Relaxed structures from a DFT study of an interstitial O2 molecule in amorphous In-Ga-Zn oxide (In:Ga:Zn = 2:1:3)

They can include metastable forms and reference structures, such as a clean host or a free molecule. Learned potentials proposed many of the starting structures, and made any amorphous part.

A periodic cell (Ga12In24O92Zn36, net moment 2 μB), relaxed in r2SCAN:
164
Lattice="12.7144 0 0 0 12.7144 0 0 0 12.7144" pbc="T T T"
O 1.765 3.235 0.107
Zn 10.205 11.005 0.162
O 12.178 11.216 0.334
Zn 12.631 9.256 0.639
O 9.154 0.023 0.659
O 11.863 1.485 0.655
Zn 7.841 9.075 0.677
Zn 5.295 11.154 0.88
O 5.843 0.266 1.047
Zn 9.942 1.849 1.021
O 1.798 9.239 1.01
In 3.462 4.162 1.106
O 2.321 5.954 1.1
Zn 4.625 7.358 1.122
Zn 10.127 7.409 1.122
Ga 0.147 12.689 1.236
O 1.924 0.498 1.252
O 9.711 9.409 1.304
Zn 0.24 2.968 1.356
O 11.735 4.544 1.392
In 7.139 5.752 1.437
O 6.56 7.767 1.367
Ga 0.432 5.944 1.475
O 12.071 7.553 1.534
O 7.116 10.605 1.669
O 5.076 5.455 1.822
O 9.046 5.996 2.13
In 7.57 12.657 2.194
O 4.281 10.445 2.435
Zn 2.486 1.428 2.935
O 9.768 2.334 2.908
In 2.57 9.247 2.905
O 6.953 1.804 3.009
O 3.619 3.261 2.974
In 6.096 9.191 3.038
O 12.265 12.465 2.96
O 0.973 2.713 3.118
In 10.452 4.454 3.078
O 4.349 7.864 3.063
O 0.551 5.631 3.35
In 9.313 10.07 3.434
Zn 10.677 0.726 3.511
Ga 4.876 6.137 3.583
Zn 12.069 7.835 3.555
O 7.986 8.521 3.638
O 9.112 12.167 3.574
Zn 5.174 2.236 3.859
In 2.112 4.436 3.944
O 3.933 0.791 3.996
O 1.173 8.272 4.019
Ga 8.07 2.639 4.162
O 6.553 5.96 4.235
O 10.753 6.384 4.157
In 8.592 6.654 4.329
O 6.204 10.821 4.331
O 8.719 4.385 4.428
O 10.989 9.272 4.365
O 2.172 10.817 4.396
In 4.185 11.541 4.362
Zn 0.016 2.486 4.809
O 3.661 5.562 4.782
In 0.399 11.939 4.783
O 11.299 3.68 4.93
O 1.243 1.099 5.337
O 11.233 0.317 5.404
O 6.243 2.943 5.373
In 12.175 5.608 5.532
O 8.749 1.9 5.724
O 8.777 10.423 5.739
O 1.117 4.243 5.818
Zn 6.363 4.802 5.923
In 1.45 8.999 5.935
In 9.17 12.505 5.906
Ga 6.822 10.689 6.055
Zn 3.869 6.854 6.207
O 8.894 7.398 6.301
O 3.484 8.703 6.306
In 10.25 8.975 6.3
O 0.043 10.58 6.297
In 9.605 3.82 6.384
O 4.593 11.236 6.412
O 0.112 7.333 6.504
O 7.169 12.438 6.581
Zn 6.709 1.608 6.751
Ga 1.905 1.537 6.968
O 6.317 9.143 7.001
O 5.515 6.208 7.073
Zn 11.555 1.043 7.151
O 7.923 4.876 7.21
O 3.073 2.928 7.3
O 11.048 5.097 7.334
Ga 2.063 4.433 7.381
Ga 4.578 9.508 7.623
O 2.781 6.09 7.708
In 7.29 7.268 7.672
Ga 4.216 12.345 7.811
O 10.479 2.621 7.94
O 10.014 12.685 7.943
O 2.435 0.077 7.957
O 0.347 1.827 8.004
Ga 12.595 10.339 8.103
O 1.244 9.111 8.222
O 10.896 9.567 8.202
O 5.162 1.154 8.25
O 8.304 10.749 8.351
In 0.727 6.936 8.472
O 7.687 2.037 8.589
Zn 11.966 3.632 8.651
Zn 10.068 5.935 8.728
Zn 7.302 4.017 8.818
O 0.871 4.721 8.801
Ga 9.395 1.496 8.862
O 7.664 9.89 8.936
O 4.579 10.946 8.93
Zn 4.038 2.609 9.042
In 4.466 6.101 9.052
O 4.231 8.345 9.146
O 8.948 7.489 9.17
Zn 1.159 0.633 9.409
O 5.409 4.036 9.37
O 12.452 11.63 9.372
Zn 6.475 0.829 9.621
O 11.623 6.905 9.608
Zn 10.482 11.753 9.629
O 6.327 6.888 9.687
Zn 2.502 9.072 9.728
O 8.781 4.731 10.023
O 2.424 2.357 10.13
In 10.459 8.67 10.114
O 1.706 7.37 10.341
O 10.055 0.919 10.521
O 12.024 3.432 10.71
Zn 4.139 11.464 10.709
O 7.198 12.169 10.673
In 1.425 4.123 10.828
O 3.429 5.148 10.841
In 8.014 6.6 10.912
Zn 5.441 8.464 10.857
Zn 7.64 10.436 11.01
O 9.698 10.539 10.957
O 2.304 10.56 10.956
Zn 0.426 11.069 11.21
O 0.681 0.462 11.271
Zn 5.221 4.337 11.306
Zn 12.694 7.332 11.261
O 4.264 0.542 11.38
Zn 11.755 1.597 11.358
O 7.026 1.975 11.424
O 12.122 9.139 11.409
Zn 8.06 3.613 11.531
O 7.414 8.651 11.535
Zn 8.441 0.541 11.659
Zn 2.584 6.578 11.907
In 10.948 4.787 12.029
O 9.883 6.677 12.023
O 4.973 10.237 11.957
In 2.453 1.347 12.061
O 0.247 5.667 12.136
O 4.064 7.78 12.128
O 6.884 5.158 12.155
Ga 5.558 1.41 12.412
Zn 3.144 9.562 12.454
O 4.667 3.007 12.618
O 9.557 3.365 12.649

A periodic cell (Ga12In24O92Zn36, net moment 2 μB), relaxed in HSE06:
164
Lattice="12.7144 0 0 0 12.7144 0 0 0 12.7144" pbc="T T T"
O 1.781 3.231 0.098
Zn 10.217 10.99 0.155
O 12.186 11.216 0.334
O 9.16 0.026 0.645
Zn 12.641 9.248 0.64
O 11.88 1.484 0.654
Zn 7.829 9.069 0.694
Zn 5.302 11.168 0.889
O 5.878 0.274 1.026
Zn 9.961 1.847 1.033
O 1.8 9.239 1.028
In 3.47 4.158 1.106
O 2.323 5.931 1.103
Zn 4.61 7.354 1.14
Zn 10.135 7.394 1.117
O 1.917 0.506 1.238
Ga 0.146 12.686 1.242
O 9.704 9.402 1.302
Zn 0.256 2.967 1.355
O 11.739 4.54 1.419
In 7.135 5.772 1.429
O 6.546 7.769 1.378
Ga 0.435 5.947 1.49
O 12.071 7.549 1.548
O 7.12 10.61 1.683
O 5.087 5.46 1.831
O 9.03 5.988 2.139
In 7.59 12.663 2.172
O 4.283 10.44 2.426
Zn 2.503 1.439 2.914
O 9.789 2.329 2.912
In 2.567 9.272 2.913
O 6.977 1.791 3.008
O 3.628 3.286 2.973
In 6.088 9.192 3.037
O 12.279 12.468 2.966
O 1.006 2.735 3.112
In 10.45 4.45 3.093
O 4.349 7.873 3.077
O 0.573 5.648 3.36
In 9.291 10.063 3.421
Zn 10.671 0.7 3.531
Ga 4.887 6.149 3.585
Zn 12.055 7.842 3.572
O 7.979 8.517 3.63
O 9.105 12.144 3.557
Zn 5.191 2.235 3.845
In 2.129 4.46 3.942
O 3.948 0.794 3.968
O 1.149 8.334 4.02
Ga 8.077 2.632 4.165
O 6.558 5.969 4.241
O 10.75 6.372 4.174
In 8.589 6.653 4.321
O 6.167 10.796 4.333
In 4.184 11.555 4.35
O 8.725 4.377 4.424
O 10.934 9.256 4.389
O 2.192 10.854 4.355
Zn 0.055 2.516 4.794
O 3.666 5.584 4.776
In 0.416 11.935 4.777
O 11.308 3.68 4.929
O 1.226 1.092 5.342
O 11.218 0.265 5.409
O 6.258 2.941 5.363
In 12.178 5.591 5.535
O 8.775 1.896 5.713
O 8.724 10.441 5.742
O 1.133 4.232 5.806
Zn 6.393 4.807 5.913
In 9.152 12.501 5.903
In 1.452 8.961 5.952
Ga 6.763 10.713 6.058
Zn 3.877 6.845 6.231
O 8.845 7.397 6.297
O 3.473 8.698 6.338
In 10.144 8.994 6.291
O 0.118 10.582 6.29
In 9.613 3.815 6.376
O 4.605 11.251 6.404
O 0.227 7.247 6.501
O 7.154 12.46 6.542
Zn 6.704 1.616 6.751
Ga 1.894 1.534 6.964
O 6.306 9.164 7.033
Zn 11.538 1.035 7.134
O 5.533 6.208 7.085
O 7.938 4.852 7.197
O 3.059 2.919 7.298
O 11.041 5.096 7.326
Ga 2.065 4.43 7.375
Ga 4.568 9.498 7.647
O 2.812 6.059 7.732
In 7.268 7.287 7.681
Ga 4.211 12.343 7.808
O 2.438 0.084 7.947
O 10.482 2.621 7.93
O 9.995 12.687 7.94
O 0.336 1.813 7.993
O 10.881 9.563 8.148
Ga 12.584 10.325 8.076
O 1.211 9.083 8.235
O 5.156 1.142 8.265
O 8.231 10.82 8.363
In 0.735 6.914 8.486
O 7.688 2.04 8.583
Zn 11.973 3.622 8.651
Zn 10.052 5.933 8.723
Ga 9.394 1.503 8.845
Zn 7.299 4.024 8.811
O 0.879 4.712 8.799
O 7.718 9.899 8.925
O 4.537 10.941 8.927
Zn 4.033 2.61 9.03
In 4.482 6.096 9.061
O 8.947 7.505 9.17
O 4.225 8.335 9.166
Zn 1.157 0.628 9.393
O 5.404 4.042 9.373
O 12.446 11.598 9.36
Zn 6.485 0.845 9.627
O 11.614 6.922 9.582
Zn 10.497 11.788 9.638
O 6.335 6.891 9.691
Zn 2.482 9.053 9.731
O 8.758 4.744 10.014
O 2.423 2.36 10.135
In 10.473 8.691 10.066
O 1.682 7.356 10.354
O 10.055 0.933 10.505
O 12.038 3.445 10.715
Zn 4.129 11.46 10.718
O 7.204 12.173 10.672
In 1.436 4.119 10.826
O 3.43 5.149 10.843
In 8.027 6.609 10.906
Zn 5.436 8.463 10.881
O 9.71 10.538 10.937
Zn 7.662 10.448 11.042
O 2.297 10.542 10.962
O 0.673 0.461 11.248
Zn 0.424 11.063 11.204
Zn 5.23 4.343 11.308
Zn 12.659 7.309 11.251
O 4.242 0.543 11.409
Zn 11.753 1.612 11.361
O 7.018 1.99 11.419
O 12.091 9.12 11.419
Zn 8.072 3.63 11.543
O 7.416 8.655 11.543
Zn 8.44 0.561 11.651
Zn 2.587 6.575 11.908
In 2.428 1.341 12.05
O 9.879 6.624 12.039
O 4.967 10.246 11.968
In 10.967 4.771 12.06
O 4.054 7.786 12.147
O 6.902 5.175 12.161
O 0.243 5.661 12.154
Ga 5.551 1.422 12.409
Zn 3.14 9.567 12.464
O 4.695 3.03 12.636
O 9.589 3.331 12.615

A periodic cell (Ga12In24O92Zn36, charge -1, net moment 1 μB), relaxed in r2SCAN:
164
Lattice="12.7144 0 0 0 12.7144 0 0 0 12.7144" pbc="T T T"
O 1.778 3.22 0.106
Zn 10.205 11.025 0.162
O 12.184 11.21 0.345
Zn 7.797 9.159 0.616
Zn 12.627 9.251 0.648
O 9.182 0.039 0.654
O 11.883 1.489 0.656
Zn 5.319 11.155 0.899
Zn 9.957 1.863 1.011
O 1.789 9.191 1.027
O 5.822 0.274 1.071
In 3.489 4.141 1.09
O 2.338 5.934 1.126
Zn 4.6 7.349 1.134
Zn 10.116 7.441 1.114
Ga 0.156 12.688 1.235
O 1.939 0.476 1.256
O 6.542 7.804 1.345
O 9.692 9.425 1.284
Zn 0.258 2.972 1.358
O 11.79 4.57 1.417
In 7.145 5.796 1.466
Ga 0.46 5.969 1.533
O 12.065 7.557 1.561
O 7.144 10.624 1.739
O 5.087 5.448 1.829
O 9.067 6.015 2.12
In 7.587 12.71 2.163
O 4.283 10.429 2.43
Zn 2.51 1.397 2.933
O 9.8 2.354 2.893
In 2.567 9.261 2.919
O 6.983 1.863 2.975
O 3.643 3.238 2.959
O 12.281 12.47 2.963
O 0.999 2.693 3.113
In 10.455 4.464 3.062
O 4.322 7.838 3.069
In 6.093 9.146 3.055
O 0.615 5.632 3.401
In 9.247 10.098 3.411
Zn 10.696 0.746 3.504
O 9.124 12.194 3.542
Ga 4.876 6.12 3.593
Zn 11.991 7.911 3.576
O 8.005 8.495 3.627
Zn 5.203 2.217 3.827
O 3.959 0.778 4.005
In 2.152 4.391 3.959
O 1.097 8.35 3.998
Ga 8.049 2.687 4.184
O 6.569 5.982 4.215
O 10.778 6.395 4.165
O 8.741 4.425 4.419
In 8.622 6.665 4.357
O 10.901 9.312 4.411
O 6.148 10.678 4.406
O 2.2 10.832 4.409
In 4.224 11.527 4.376
Zn 0.021 2.47 4.794
O 3.688 5.529 4.808
In 0.405 11.928 4.787
O 11.332 3.696 4.91
O 1.248 1.089 5.329
O 6.265 2.997 5.332
O 11.231 0.311 5.4
In 12.238 5.598 5.497
O 8.826 1.972 5.699
O 1.156 4.184 5.831
O 8.7 10.492 5.776
In 9.111 12.565 5.836
Zn 6.417 4.843 5.937
In 1.448 8.977 5.938
O 7.04 12.636 6.092
Zn 3.903 6.823 6.238
Ga 6.767 10.75 6.16
O 8.881 7.398 6.342
O 3.461 8.661 6.318
In 10.115 9.07 6.349
O 0.062 10.57 6.299
In 9.65 3.837 6.378
O 0.251 7.253 6.5
O 4.598 11.207 6.451
Zn 6.636 1.665 6.733
Ga 1.879 1.534 6.969
O 6.254 9.085 6.982
Zn 11.512 1.032 7.15
O 5.553 6.196 7.102
O 7.955 4.807 7.229
O 3.095 2.875 7.331
O 11.089 5.101 7.331
Ga 2.099 4.394 7.395
Ga 4.556 9.46 7.639
O 2.83 6.037 7.736
In 7.268 7.37 7.725
Ga 4.119 12.296 7.824
O 2.359 0.045 7.941
O 9.926 12.667 7.912
O 0.317 1.821 7.997
O 10.471 2.619 7.966
Ga 12.611 10.339 8.103
O 5.153 1.055 8.238
O 1.241 9.1 8.242
O 10.888 9.611 8.218
O 7.236 11.244 8.187
In 0.764 6.904 8.483
O 7.636 1.935 8.599
Zn 11.971 3.629 8.658
Zn 10.059 5.95 8.693
Zn 7.32 3.958 8.837
O 0.896 4.691 8.807
O 7.891 10.246 8.754
Ga 9.374 1.49 8.862
O 4.443 10.897 8.959
Zn 4.089 2.536 9.075
In 4.495 6.068 9.086
O 8.956 7.505 9.179
O 4.23 8.308 9.169
Zn 6.575 0.396 9.371
Zn 1.131 0.637 9.417
O 5.425 3.997 9.389
O 12.452 11.644 9.358
Zn 10.466 11.714 9.549
O 11.638 6.905 9.592
O 6.336 6.882 9.715
Zn 2.511 9.07 9.744
O 8.779 4.729 10.03
O 2.434 2.32 10.125
In 10.476 8.665 10.118
O 1.728 7.349 10.341
O 10.054 0.9 10.505
O 12.046 3.428 10.717
In 1.452 4.095 10.827
Zn 7.757 10.416 10.751
Zn 4.136 11.436 10.76
O 3.45 5.113 10.87
In 8.031 6.608 10.922
Zn 5.456 8.469 10.886
O 7.069 12.147 10.89
O 2.283 10.538 10.989
O 9.766 10.551 10.954
Zn 0.413 11.069 11.21
O 0.679 0.459 11.285
Zn 5.266 4.298 11.327
Zn -0.001 7.332 11.252
O 4.262 0.519 11.382
Zn 11.746 1.592 11.357
O 12.139 9.131 11.414
O 7.435 8.68 11.493
Zn 8.437 0.554 11.649
O 7.128 2.023 11.577
Zn 8.106 3.652 11.587
Zn 2.584 6.547 11.917
In 11.004 4.819 12.039
O 9.918 6.702 12.009
O 4.939 10.203 12.011
In 2.472 1.331 12.07
O 0.288 5.678 12.141
O 4.063 7.747 12.127
O 6.899 5.185 12.183
Ga 5.608 1.366 12.361
Zn 3.132 9.531 12.48
O 4.659 2.955 12.598
O 9.628 3.415 12.678

A periodic cell (Ga12In24O92Zn36, charge -1, net moment 1 μB), relaxed in HSE06:
164
Lattice="12.7144 0 0 0 12.7144 0 0 0 12.7144" pbc="T T T"
O 1.794 3.219 0.095
Zn 10.213 11.01 0.15
O 12.19 11.212 0.344
O 9.186 0.039 0.645
Zn 7.788 9.158 0.628
Zn 12.637 9.246 0.647
O 11.9 1.487 0.653
Zn 5.326 11.169 0.906
Zn 9.979 1.857 1.026
O 5.859 0.283 1.054
In 3.494 4.141 1.093
O 2.335 5.911 1.129
Zn 4.598 7.35 1.15
Zn 10.123 7.423 1.111
O 1.79 9.201 1.051
O 1.93 0.49 1.242
Ga 0.156 12.685 1.241
O 9.687 9.416 1.283
Zn 0.273 2.971 1.355
O 11.786 4.562 1.44
O 6.539 7.806 1.359
In 7.145 5.813 1.451
Ga 0.457 5.966 1.539
O 12.065 7.552 1.572
O 5.1 5.455 1.835
O 7.145 10.628 1.752
O 9.051 6.002 2.132
In 7.606 12.708 2.153
O 4.291 10.424 2.427
Zn 2.527 1.413 2.914
O 9.829 2.349 2.896
In 2.57 9.282 2.929
O 7.009 1.848 2.978
O 3.652 3.269 2.962
O 12.296 12.476 2.969
O 1.032 2.722 3.106
In 10.452 4.456 3.08
O 4.33 7.848 3.082
In 6.093 9.154 3.057
O 0.622 5.649 3.406
In 9.247 10.081 3.398
Zn 10.689 0.722 3.526
O 9.122 12.163 3.532
Ga 4.891 6.132 3.594
Zn 11.996 7.902 3.592
O 8.001 8.493 3.629
Zn 5.218 2.219 3.814
O 3.976 0.78 3.973
In 2.165 4.426 3.954
O 1.095 8.39 4.01
Ga 8.045 2.678 4.2
O 6.573 5.986 4.232
O 10.771 6.381 4.183
O 8.746 4.412 4.42
In 8.616 6.661 4.353
O 10.869 9.287 4.426
O 6.116 10.658 4.418
O 2.217 10.871 4.36
In 4.225 11.539 4.368
Zn 0.062 2.503 4.779
O 3.693 5.555 4.8
In 0.427 11.932 4.779
O 11.34 3.694 4.915
O 1.238 1.09 5.335
O 6.28 2.989 5.328
O 11.223 0.263 5.407
In 12.229 5.584 5.508
O 8.855 1.954 5.686
O 1.169 4.191 5.818
O 8.674 10.494 5.779
In 9.104 12.55 5.838
Zn 6.443 4.847 5.936
In 1.446 8.941 5.956
O 7.042 12.635 6.08
Ga 6.744 10.761 6.157
Zn 3.915 6.822 6.257
O 8.832 7.395 6.341
O 3.449 8.661 6.345
In 10.049 9.059 6.336
O 0.14 10.579 6.292
In 9.657 3.82 6.373
O 4.592 11.225 6.446
O 0.308 7.197 6.503
Zn 6.632 1.654 6.734
Ga 1.87 1.541 6.967
O 6.236 9.106 7.003
Zn 11.499 1.029 7.135
O 5.573 6.202 7.117
O 7.97 4.764 7.215
O 3.08 2.88 7.327
O 11.076 5.095 7.329
Ga 2.099 4.404 7.388
In 7.244 7.405 7.741
Ga 4.539 9.468 7.654
O 2.851 6.024 7.752
Ga 4.113 12.301 7.822
O 2.362 0.063 7.936
O 9.916 12.669 7.91
O 0.308 1.817 7.986
O 10.472 2.616 7.962
Ga 12.604 10.329 8.076
O 5.146 1.052 8.246
O 1.211 9.074 8.25
O 10.891 9.589 8.159
O 7.25 11.238 8.192
In 0.757 6.892 8.494
O 7.638 1.933 8.591
Zn 11.976 3.623 8.656
Zn 10.033 5.939 8.696
O 7.865 10.244 8.749
Ga 9.371 1.492 8.848
Zn 7.314 3.96 8.832
O 0.902 4.693 8.804
O 4.404 10.902 8.956
Zn 4.082 2.547 9.061
In 4.506 6.073 9.088
O 8.951 7.522 9.182
O 4.225 8.307 9.181
O 12.445 11.614 9.347
Zn 6.575 0.418 9.385
Zn 1.126 0.636 9.4
O 5.418 4.01 9.388
O 11.622 6.915 9.572
Zn 10.476 11.752 9.563
O 6.337 6.891 9.723
Zn 2.492 9.053 9.745
O 8.756 4.745 10.019
O 2.435 2.329 10.128
In 10.491 8.688 10.064
O 1.699 7.338 10.351
O 10.049 0.908 10.493
O 12.061 3.442 10.719
Zn 7.77 10.414 10.747
In 1.462 4.095 10.823
Zn 4.121 11.437 10.766
O 3.448 5.122 10.867
In 8.039 6.618 10.918
Zn 5.446 8.471 10.909
O 9.775 10.545 10.93
O 7.084 12.147 10.881
O 2.273 10.523 10.994
Zn 12.676 7.31 11.244
Zn 0.409 11.064 11.204
O 0.671 0.461 11.26
Zn 5.27 4.309 11.326
O 4.243 0.523 11.415
Zn 11.74 1.608 11.359
O 12.108 9.113 11.423
O 7.433 8.681 11.502
O 7.111 2.036 11.556
Zn 8.114 3.663 11.595
Zn 8.428 0.573 11.651
Zn 2.583 6.547 11.918
O 9.907 6.644 12.03
O 4.929 10.215 12.019
In 2.447 1.328 12.057
In 11.018 4.8 12.066
O 4.049 7.757 12.15
O 6.915 5.199 12.185
O 0.28 5.673 12.159
Ga 5.6 1.384 12.365
Zn 3.124 9.541 12.491
O 4.685 2.985 12.616
O 9.659 3.368 12.63

A periodic cell (Ga12In24O92Zn36, charge -2), relaxed in r2SCAN:
164
Lattice="12.7144 0 0 0 12.7144 0 0 0 12.7144" pbc="T T T"
O 1.762 3.176 0.114
Zn 10.143 10.989 0.148
O 9.607 3.525 0.169
O 12.11 11.198 0.368
Zn 12.691 9.25 0.62
O 9.097 12.712 0.615
O 11.812 1.489 0.69
Zn 7.683 9.174 0.665
Zn 9.86 1.819 0.97
Zn 10.108 7.473 1.047
O 1.84 9.285 1.031
Zn 5.224 11.143 1.04
In 3.434 4.199 1.064
O 2.279 5.983 1.056
O 5.708 0.26 1.187
Zn 4.555 7.455 1.173
O 1.874 0.436 1.269
O 9.614 9.414 1.282
Ga 0.082 12.676 1.251
Zn 0.237 2.959 1.359
O 11.838 4.609 1.41
O 12.073 7.562 1.527
O 6.463 7.887 1.519
In 7.079 5.879 1.605
Ga 0.464 5.994 1.557
O 4.978 5.534 1.845
O 7.138 10.63 1.869
O 9.058 6.11 2.123
In 7.534 0.032 2.163
O 4.25 10.485 2.603
Zn 2.492 1.379 2.904
O 9.728 2.372 2.877
O 3.626 3.228 2.908
O 6.931 1.91 2.953
In 10.414 4.503 2.979
In 2.526 9.308 2.951
O 12.222 12.484 2.991
O 0.993 2.678 3.115
O 4.263 7.894 3.158
In 6.04 9.211 3.252
O 0.693 5.637 3.418
In 9.14 10.153 3.359
Zn 10.645 0.778 3.509
Zn 11.928 7.971 3.509
Ga 4.84 6.167 3.612
O 9.058 12.264 3.565
Zn 5.165 2.252 3.825
O 7.942 8.545 3.818
In 2.187 4.338 3.987
O 1.019 8.4 3.97
O 3.907 0.818 4.054
Ga 8.075 2.735 4.083
O 6.59 5.988 4.107
O 10.794 6.423 4.141
O 10.843 9.374 4.281
O 8.747 4.47 4.39
In 8.661 6.719 4.424
O 2.116 10.843 4.523
O 6.166 10.889 4.493
In 4.159 11.582 4.516
Zn 0 2.459 4.785
O 11.32 3.701 4.823
O 3.721 5.488 4.844
In 0.301 11.922 4.833
O 6.227 3.065 5.292
O 11.182 0.365 5.425
O 1.184 1.066 5.368
In 12.3 5.605 5.41
O 8.747 1.98 5.645
O 8.728 10.538 5.723
O 1.162 4.147 5.836
Zn 6.448 4.898 5.941
In 1.397 9.013 5.918
In 9.088 12.594 5.875
Ga 6.823 10.709 6.238
In 9.671 3.827 6.333
Zn 3.935 6.816 6.256
O 3.395 8.622 6.278
In 10.242 9.223 6.28
O 12.514 10.488 6.282
O 0.263 7.259 6.481
O 9.051 7.446 6.478
O 7.069 12.64 6.529
O 4.458 11.185 6.558
Zn 6.791 1.835 6.662
O 6.119 8.983 6.651
Ga 1.831 1.514 7.005
O 5.621 6.242 7.118
Zn 11.485 1.07 7.192
O 7.967 4.691 7.201
O 11.139 5.104 7.207
O 3.068 2.824 7.383
Ga 2.075 4.345 7.429
Ga 4.533 9.44 7.568
O 2.848 5.984 7.721
In 7.225 7.623 7.848
O 9.898 0.021 7.928
O 2.188 12.686 7.949
O 0.278 1.866 8.026
O 10.434 2.666 7.976
Ga 3.95 12.228 7.974
Zn 10.19 6.45 8.099
Ga 12.555 10.333 8.135
O 7.31 10.848 8.13
O 1.271 9.2 8.182
O 10.792 9.666 8.273
O 5.037 0.915 8.383
In 0.888 6.962 8.449
O 7.591 1.905 8.579
Zn 11.914 3.715 8.671
Zn 6.762 12.709 8.738
O 0.879 4.715 8.826
Ga 9.337 1.561 8.913
Zn 7.316 3.944 8.869
O 7.282 9.614 8.931
Zn 4.112 2.455 9.146
In 4.514 6.034 9.067
O 4.242 8.256 9.083
O 4.282 10.796 9.072
O 8.951 7.397 9.216
Zn 1.034 0.624 9.441
O 5.395 3.983 9.417
O 11.686 7.062 9.394
O 12.364 11.66 9.361
Zn 10.364 11.664 9.487
Zn 2.607 9.258 9.69
O 6.319 6.843 9.786
O 2.404 2.287 10.156
O 8.606 4.518 10.224
In 10.395 8.625 10.175
O 1.756 7.482 10.308
O 9.954 0.9 10.539
O 6.957 12.052 10.627
O 11.984 3.39 10.71
Zn 7.694 10.274 10.692
Zn 4.915 11.595 10.734
In 1.428 4.078 10.844
O 3.425 5.137 10.888
In 8.05 6.469 10.936
Zn 5.479 8.4 10.884
O 9.667 10.549 10.928
O 2.145 10.567 11.008
Zn 12.706 7.337 11.142
Zn 0.322 11.056 11.216
O 0.578 0.458 11.308
Zn 11.659 1.572 11.373
Zn 5.274 4.377 11.351
O 4.271 0.529 11.503
O 12.042 9.099 11.458
Zn 8.282 0.401 11.564
O 7.449 8.559 11.593
Zn 8.018 3.6 11.822
O 7.17 1.927 11.916
Zn 2.582 6.63 11.856
O 9.974 6.716 11.944
In 10.986 4.802 12.011
O 0.263 5.659 12.002
In 2.411 1.241 12.059
O 4.049 7.83 12.146
O 5.011 10.239 12.095
O 6.856 5.229 12.329
Zn 3.125 9.671 12.378
Ga 5.535 1.429 12.514
O 4.685 3.056 12.641
